Relaxed structures from a DFT study of C on As's site at the Ga core of the perfect 60° dislocation in GaAs (F-43m)

They can include metastable forms and reference structures, such as a clean host or a free molecule. Learned potentials proposed many of the starting structures, and made any amorphous part.

The defect in the dipole's cell (As287CGa288, charge -1), relaxed in r2SCAN:
576
Lattice="18.9511 -19.7375 -0.8986 22.6495 19.7375 0.508 0 0 16.0337" pbc="T T T"
As 24.834 -0.43 -0.226
As 23.016 -3.708 0.014
Ga 18.336 -2.882 0
Ga 25.322 -2.866 0.016
Ga 23.178 -6.172 0.142
As 16.101 -3.758 0.086
As 20.628 -16.863 0.209
Ga 16.042 -16.04 0.239
Ga 23.01 -16.03 0.208
As 23.182 -13.561 0.237
As 25.605 -10.273 0.231
Ga 20.918 -9.458 0.222
As 20.871 -6.995 0.164
As 27.961 -6.91 0.206
Ga 16.265 -6.2 0.223
As 30.344 -3.412 0.186
As 16.256 -13.59 0.324
Ga 18.559 -12.75 0.264
Ga 25.547 -12.765 0.252
As 18.614 -10.293 0.267
Ga 27.951 -9.431 0.271
Ga 30.304 -5.969 0.272
Ga 14.061 -9.494 0.383
As 14.011 -7.068 0.389
Ga 11.646 -3.023 0.415
As 11.138 -0.647 0.381
As 11.781 -10.302 0.51
Ga 32.885 -2.648 0.464
Ga 9.476 -6.374 0.621
As 7.165 -7.058 0.726
As 9.472 -3.991 0.745
As 40.423 -0.436 0.664
As 33.515 -0.217 0.702
Ga 35.925 0.462 0.709
Ga 32.305 3.835 0.656
As 36.365 2.89 0.788
Ga 5.171 -2.863 0.876
Ga 34.428 7.027 0.935
Ga 1.191 0.437 1.048
As 32.149 6.25 1.011
As 5.707 -0.445 1.074
Ga 8.131 0.327 1.067
As 8.817 2.742 1.14
As 29.996 3.105 1.08
Ga 27.575 7.064 1.224
Ga 29.821 10.27 1.162
Ga 11.355 3.453 1.267
As 11.313 6.006 1.251
Ga 13.65 6.931 1.328
As 13.656 9.454 1.276
As 27.527 9.487 1.253
Ga 16.001 10.286 1.35
Ga 25.335 13.584 1.34
Ga 25.455 3.74 1.412
As 18.406 6.157 1.409
As 25.321 6.186 1.35
Ga 20.715 6.983 1.404
As 20.671 9.445 1.377
Ga 22.978 10.279 1.35
As 23.03 12.736 1.381
As 16.063 12.777 1.354
Ga 18.427 13.566 1.398
As 25.504 16.037 1.42
As 14.447 -0.544 1.549
As 16.254 2.837 1.465
As 23.217 2.861 1.507
Ga 18.558 3.689 1.493
As 18.624 16.027 1.46
Ga 20.998 16.865 1.468
Ga 16.677 0.386 1.671
Ga 23.628 0.422 1.735
As 21.369 -0.439 1.753
As 28.284 -0.348 1.779
As 19.521 -3.717 2.026
Ga 21.796 -2.881 1.988
Ga 30.296 0.905 2.044
As 26.607 -3.652 2.063
Ga 14.933 -2.932 2.073
Ga 28.953 -2.756 2.119
As 17.15 -16.876 2.236
Ga 19.498 -16.028 2.213
Ga 22.027 -12.739 2.24
As 22.087 -10.272 2.229
Ga 24.418 -9.453 2.225
As 17.42 -7.017 2.228
As 24.388 -6.976 2.162
Ga 19.697 -6.173 2.16
Ga 26.715 -6.131 2.186
As 19.696 -13.569 2.26
Ga 15.163 -12.739 2.344
As 29.117 -10.311 2.294
Ga 17.477 -9.465 2.276
As 31.477 -6.871 2.306
As 15.195 -10.302 2.374
Ga 12.87 -6.274 2.41
Ga 33.85 -6.081 2.444
As 12.751 -3.859 2.397
Ga 10.639 -9.534 2.533
As 34.007 -3.586 2.484
As 10.614 -7.133 2.596
Ga 36.454 -2.848 2.569
As 36.98 -0.426 2.694
Ga 39.35 0.423 2.68
Ga 6.078 -6.215 2.754
Ga 8.461 -3.099 2.792
Ga 32.6 0.756 2.781
As 6.16 -3.783 2.856
As 33.143 3.12 2.866
Ga 35.442 3.769 2.86
As 35.528 6.2 2.93
As 2.267 -0.417 3.047
Ga 31.025 7.053 3.036
As 9.046 -0.73 3.095
Ga 4.645 0.43 3.077
As 5.195 2.86 3.108
Ga 7.645 3.619 3.138
Ga 28.823 3.885 3.107
As 30.977 9.469 3.124
As 7.755 6.113 3.162
As 28.733 6.292 3.206
Ga 10.135 6.895 3.234
As 12.667 2.706 3.311
As 24.116 9.454 3.347
Ga 12.487 10.333 3.258
Ga 26.4 10.298 3.273
As 26.429 12.736 3.327
Ga 13.149 0.234 3.433
As 26.638 2.918 3.405
Ga 14.989 3.639 3.426
As 14.878 6.128 3.356
As 21.887 6.16 3.413
Ga 17.207 6.973 3.4
Ga 24.169 7.004 3.358
As 17.179 9.453 3.362
Ga 19.511 10.268 3.381
As 19.572 12.733 3.399
Ga 21.903 13.564 3.396
Ga 24.434 16.887 3.441
As 19.77 2.861 3.524
Ga 22.046 3.704 3.495
As 22.099 16.022 3.462
As 17.902 -0.444 3.723
Ga 20.163 0.413 3.716
Ga 27.055 0.501 3.727
As 24.831 -0.429 3.784
As 23.018 -3.706 4.022
Ga 18.337 -2.88 4.009
Ga 25.325 -2.866 4.024
As 16.102 -3.755 4.095
As 20.62 -16.859 4.212
Ga 23.005 -16.029 4.212
As 23.18 -13.561 4.244
As 25.603 -10.274 4.24
Ga 20.923 -9.455 4.232
As 20.874 -6.993 4.173
As 27.958 -6.915 4.215
Ga 16.267 -6.197 4.232
Ga 23.18 -6.17 4.151
As 30.339 -3.424 4.197
Ga 16.105 -16.039 4.275
As 16.267 -13.584 4.334
Ga 25.546 -12.767 4.26
Ga 18.569 -12.745 4.274
As 18.62 -10.288 4.276
Ga 27.95 -9.435 4.279
Ga 30.3 -5.978 4.281
Ga 14.067 -9.486 4.393
As 14.012 -7.063 4.398
Ga 11.646 -3.025 4.422
As 11.138 -0.65 4.39
As 11.785 -10.296 4.517
Ga 32.882 -2.712 4.502
Ga 9.477 -6.378 4.627
As 7.169 -7.073 4.725
As 40.426 -0.433 4.674
Ga 35.916 0.449 4.706
As 9.472 -3.994 4.752
As 33.505 -0.297 4.751
Ga 5.171 -2.865 4.887
As 36.446 2.871 4.851
Ga 32.148 3.962 4.959
Ga 34.448 7.033 4.958
As 5.705 -0.446 5.085
Ga 8.129 0.327 5.077
Ga 1.193 0.44 5.058
As 8.815 2.742 5.149
As 29.913 3.102 5.131
As 32.134 6.35 5.054
Ga 27.579 7.059 5.231
Ga 29.83 10.251 5.153
Ga 11.354 3.453 5.276
As 11.312 6.006 5.26
Ga 13.65 6.931 5.336
As 13.655 9.455 5.284
As 27.532 9.482 5.256
Ga 25.335 13.584 5.348
Ga 25.474 3.738 5.408
As 18.407 6.158 5.418
As 25.325 6.183 5.356
Ga 20.717 6.983 5.413
As 20.672 9.445 5.386
Ga 15.999 10.291 5.354
Ga 22.979 10.279 5.36
As 23.03 12.736 5.39
As 16.058 12.783 5.356
Ga 18.424 13.565 5.406
As 25.503 16.037 5.43
As 16.256 2.838 5.474
As 23.23 2.862 5.509
Ga 18.561 3.691 5.505
As 18.62 16.027 5.467
Ga 20.995 16.867 5.475
As 14.449 -0.542 5.558
Ga 16.679 0.388 5.68
Ga 23.628 0.422 5.745
As 21.37 -0.438 5.763
As 28.281 -0.353 5.788
As 19.522 -3.716 6.035
Ga 21.798 -2.88 5.997
As 26.607 -3.653 6.073
Ga 14.934 -2.93 6.082
Ga 28.953 -2.763 6.132
Ga 30.282 0.905 6.075
Ga 19.52 -16.026 6.233
As 22.089 -10.27 6.239
Ga 24.419 -9.453 6.234
As 17.421 -7.015 6.237
As 24.388 -6.976 6.171
Ga 19.698 -6.172 6.169
Ga 26.716 -6.132 6.196
As 17.185 -16.882 6.27
As 19.701 -13.567 6.272
Ga 22.03 -12.737 6.251
As 29.115 -10.314 6.303
Ga 17.48 -9.463 6.286
As 31.475 -6.877 6.317
Ga 15.175 -12.735 6.355
As 15.197 -10.298 6.384
Ga 12.872 -6.27 6.42
As 12.752 -3.856 6.406
Ga 10.644 -9.531 6.546
Ga 33.853 -6.105 6.464
As 34.013 -3.622 6.516
As 10.616 -7.13 6.605
Ga 36.453 -2.855 6.58
As 36.97 -0.428 6.7
Ga 39.348 0.421 6.689
Ga 6.085 -6.23 6.759
Ga 8.463 -3.102 6.799
Ga 32.582 0.747 6.802
As 6.163 -3.793 6.862
Ga 35.451 3.788 6.876
As 33.158 3.104 6.979
As 35.535 6.211 6.951
As 9.045 -0.732 7.102
As 2.264 -0.415 7.058
Ga 4.642 0.433 7.086
As 5.186 2.863 7.117
Ga 7.64 3.619 7.147
Ga 31.006 7.102 7.088
As 30.97 9.505 7.149
Ga 28.78 3.897 7.162
As 7.753 6.112 7.171
As 28.725 6.304 7.226
Ga 10.134 6.893 7.243
As 12.667 2.707 7.319
Ga 12.485 10.329 7.268
Ga 26.406 10.295 7.28
As 26.431 12.732 7.333
Ga 13.149 0.235 7.441
As 26.612 2.913 7.43
Ga 14.989 3.64 7.434
As 14.878 6.129 7.364
As 21.891 6.159 7.421
Ga 17.206 6.978 7.407
Ga 24.174 7 7.368
As 17.176 9.459 7.37
As 24.121 9.45 7.354
Ga 19.51 10.269 7.389
As 19.57 12.734 7.408
Ga 21.901 13.566 7.403
Ga 24.431 16.888 7.449
As 19.78 2.862 7.532
Ga 22.061 3.703 7.504
As 22.094 16.025 7.47
As 17.906 -0.443 7.733
Ga 20.168 0.414 7.728
Ga 27.056 0.497 7.744
As 24.832 -0.43 7.795
As 23.018 -3.707 8.031
Ga 18.338 -2.879 8.018
Ga 25.325 -2.867 8.035
As 16.103 -3.754 8.104
As 20.619 -16.86 8.237
Ga 23.005 -16.03 8.229
As 25.603 -10.274 8.249
Ga 20.923 -9.455 8.241
As 20.874 -6.993 8.181
As 27.958 -6.915 8.225
Ga 16.268 -6.196 8.242
Ga 23.18 -6.171 8.16
As 30.339 -3.425 8.21
Ga 16.102 -16.04 8.292
As 16.266 -13.585 8.347
As 23.18 -13.561 8.256
Ga 25.545 -12.767 8.27
Ga 18.569 -12.746 8.285
As 18.62 -10.288 8.285
Ga 27.95 -9.435 8.289
Ga 30.3 -5.979 8.291
Ga 14.068 -9.486 8.405
As 14.013 -7.062 8.407
Ga 11.647 -3.025 8.432
As 11.138 -0.649 8.396
As 11.786 -10.295 8.529
Ga 32.883 -2.715 8.518
Ga 9.478 -6.377 8.638
As 7.169 -7.07 8.745
As 40.416 -0.433 8.689
Ga 35.912 0.449 8.717
As 9.473 -3.993 8.761
As 33.503 -0.298 8.767
Ga 5.173 -2.866 8.889
As 36.442 2.871 8.864
Ga 34.448 7.034 8.986
As 5.706 -0.446 9.089
Ga 8.129 0.327 9.083
Ga 1.187 0.44 9.069
Ga 32.143 3.966 9.061
As 32.134 6.354 9.076
As 8.815 2.742 9.155
As 29.908 3.106 9.156
Ga 29.83 10.254 9.189
Ga 11.354 3.453 9.284
As 11.312 6.006 9.268
Ga 13.649 6.931 9.345
Ga 27.576 7.067 9.253
As 13.655 9.454 9.294
As 27.53 9.487 9.271
Ga 25.478 3.737 9.443
As 18.407 6.159 9.424
As 25.325 6.182 9.37
Ga 20.717 6.983 9.419
As 20.672 9.445 9.392
Ga 15.999 10.288 9.369
Ga 22.98 10.278 9.365
As 23.03 12.735 9.395
As 16.058 12.78 9.379
Ga 18.424 13.565 9.416
Ga 25.336 13.582 9.354
As 25.505 16.035 9.435
As 16.256 2.838 9.48
As 23.234 2.863 9.528
Ga 18.561 3.691 9.508
As 18.618 16.028 9.481
Ga 20.993 16.868 9.486
As 14.448 -0.543 9.566
Ga 16.678 0.388 9.688
As 21.377 -0.436 9.774
As 28.289 -0.349 9.801
Ga 23.638 0.423 9.762
As 19.522 -3.716 10.044
Ga 21.798 -2.879 10.006
As 26.608 -3.651 10.083
Ga 14.933 -2.931 10.091
Ga 28.954 -2.759 10.145
Ga 30.295 0.906 10.094
As 22.087 -10.272 10.248
Ga 24.417 -9.453 10.244
As 17.42 -7.017 10.246
As 24.388 -6.976 10.18
Ga 19.697 -6.172 10.178
Ga 26.715 -6.131 10.205
As 17.148 -16.879 10.304
Ga 19.496 -16.029 10.253
As 19.694 -13.57 10.284
Ga 22.026 -12.74 10.261
As 29.117 -10.312 10.312
Ga 17.477 -9.465 10.295
As 31.476 -6.873 10.328
Ga 15.164 -12.739 10.367
As 15.195 -10.302 10.394
Ga 12.871 -6.272 10.43
As 12.752 -3.857 10.415
Ga 33.85 -6.089 10.482
As 34.004 -3.597 10.546
Ga 10.641 -9.531 10.559
As 10.614 -7.131 10.615
Ga 36.447 -2.848 10.592
As 36.953 -0.422 10.72
Ga 39.332 0.422 10.703
Ga 6.079 -6.216 10.768
Ga 8.462 -3.099 10.807
Ga 32.597 0.769 10.825
As 6.16 -3.783 10.87
Ga 35.432 3.769 10.897
As 35.529 6.2 10.972
As 9.046 -0.73 11.11
As 2.267 -0.418 11.063
Ga 4.645 0.43 11.092
As 5.195 2.86 11.125
As 33.137 3.123 11.086
Ga 31.021 7.064 11.133
Ga 7.645 3.619 11.155
Ga 28.819 3.906 11.207
As 7.755 6.112 11.18
As 28.725 6.31 11.242
As 30.977 9.478 11.174
As 12.668 2.707 11.327
Ga 10.135 6.894 11.252
Ga 12.486 10.332 11.277
Ga 26.401 10.298 11.292
As 26.429 12.736 11.342
Ga 13.149 0.236 11.449
Ga 14.989 3.64 11.441
As 14.878 6.128 11.372
As 21.888 6.16 11.429
Ga 17.207 6.973 11.415
Ga 24.17 7.003 11.377
As 17.179 9.452 11.379
As 24.117 9.453 11.362
Ga 19.511 10.267 11.397
As 19.573 12.732 11.416
Ga 21.904 13.564 11.41
As 19.771 2.861 11.539
As 26.643 2.919 11.456
Ga 22.048 3.703 11.511
As 22.099 16.021 11.476
Ga 24.434 16.886 11.455
As 17.903 -0.445 11.74
Ga 20.163 0.412 11.733
As 24.852 -0.422 11.81
Ga 27.086 0.503 11.772
As 23.019 -3.705 12.04
Ga 18.337 -2.881 12.026
Ga 25.326 -2.862 12.044
As 16.101 -3.756 12.113
As 20.628 -16.863 12.238
Ga 23.011 -16.03 12.233
As 20.872 -6.995 12.19
As 27.96 -6.912 12.233
Ga 23.179 -6.17 12.168
As 30.341 -3.415 12.222
Ga 16.034 -16.047 12.327
As 23.182 -13.562 12.263
Ga 18.557 -12.752 12.296
Ga 25.547 -12.766 12.278
As 18.614 -10.294 12.295
As 25.604 -10.273 12.257
Ga 20.918 -9.457 12.25
Ga 27.951 -9.432 12.297
Ga 16.266 -6.199 12.251
Ga 30.301 -5.97 12.3
As 16.253 -13.594 12.358
Ga 14.064 -9.489 12.415
As 14.012 -7.065 12.417
Ga 11.646 -3.023 12.44
As 11.138 -0.647 12.405
As 11.784 -10.296 12.539
Ga 9.476 -6.375 12.646
Ga 32.877 -2.654 12.551
As 7.165 -7.059 12.748
As 40.423 -0.437 12.69
Ga 35.874 0.468 12.727
As 9.472 -3.991 12.769
As 33.449 -0.213 12.848
Ga 5.171 -2.863 12.901
As 36.353 2.886 12.933
Ga 34.436 7.034 13.01
As 5.706 -0.445 13.099
Ga 8.131 0.327 13.092
Ga 1.191 0.437 13.074
As 32.148 6.287 13.115
As 8.817 2.742 13.164
As 29.968 3.113 13.184
Ga 29.822 10.268 13.187
Ga 11.355 3.453 13.292
Ga 32.265 3.875 13.342
As 11.313 6.006 13.277
Ga 27.574 7.067 13.268
As 13.656 9.454 13.302
As 27.527 9.489 13.28
Ga 25.459 3.739 13.44
As 18.406 6.157 13.433
As 25.32 6.185 13.377
Ga 13.65 6.93 13.353
Ga 20.715 6.983 13.428
As 20.671 9.445 13.401
Ga 16.001 10.285 13.375
Ga 22.978 10.279 13.375
As 23.03 12.736 13.405
As 16.063 12.775 13.382
Ga 18.427 13.565 13.423
Ga 25.335 13.584 13.363
As 25.504 16.036 13.444
As 16.255 2.837 13.489
As 23.219 2.86 13.53
Ga 18.558 3.69 13.518
As 18.623 16.027 13.485
Ga 20.998 16.865 13.491
As 14.448 -0.543 13.574
Ga 16.677 0.387 13.696
As 21.369 -0.441 13.778
As 28.346 -0.324 13.825
Ga 23.628 0.42 13.762
Ga 21.794 -2.884 14.013
As 19.518 -3.722 14.052
As 26.61 -3.644 14.09
Ga 14.933 -2.93 14.098
Ga 19.51 -16.029 14.249
As 24.39 -6.974 14.188
Ga 19.691 -6.18 14.186
Ga 26.717 -6.125 14.212
Ga 28.953 -2.745 14.152
Ga 30.343 0.95 14.238
As 17.173 -16.888 14.286
As 19.698 -13.57 14.289
Ga 22.028 -12.738 14.267
As 22.088 -10.271 14.255
As 29.117 -10.311 14.32
Ga 17.461 -9.482 14.303
Ga 24.419 -9.451 14.251
As 17.413 -7.029 14.254
As 31.477 -6.872 14.334
Ga 15.123 -12.781 14.373
As 15.177 -10.332 14.401
Ga 12.871 -6.269 14.438
As 12.752 -3.855 14.424
Ga 33.853 -6.096 14.48
As 34.022 -3.609 14.53
Ga 10.64 -9.526 14.564
As 10.615 -7.126 14.623
Ga 36.461 -2.843 14.596
As 36.962 -0.419 14.711
Ga 39.339 0.415 14.702
Ga 6.078 -6.217 14.778
Ga 8.462 -3.099 14.816
As 6.16 -3.784 14.88
Ga 32.697 1.165 14.899
Ga 35.053 3.669 14.914
C 33.139 3.13 14.977
As 35.491 6.117 14.971
As 9.046 -0.73 15.119
As 2.268 -0.418 15.072
Ga 4.645 0.431 15.102
As 5.195 2.861 15.133
Ga 31.02 7.11 15.111
Ga 7.645 3.619 15.163
Ga 28.776 3.883 15.175
As 7.756 6.113 15.188
As 28.733 6.298 15.244
As 30.967 9.511 15.171
As 12.668 2.707 15.336
Ga 10.136 6.895 15.26
Ga 12.487 10.332 15.284
Ga 26.4 10.3 15.301
As 14.878 6.128 15.381
As 21.886 6.16 15.438
Ga 17.207 6.973 15.424
Ga 24.167 7.004 15.385
As 17.178 9.453 15.388
As 24.116 9.454 15.372
Ga 19.511 10.268 15.406
As 19.573 12.733 15.424
As 26.428 12.737 15.352
Ga 21.904 13.564 15.42
Ga 13.149 0.235 15.457
As 19.77 2.86 15.548
As 26.604 2.913 15.451
Ga 14.989 3.64 15.45
Ga 22.047 3.703 15.519
As 22.098 16.022 15.486
Ga 24.433 16.886 15.465
As 17.902 -0.446 15.748
Ga 20.163 0.411 15.741
Ga 27.06 0.497 15.751
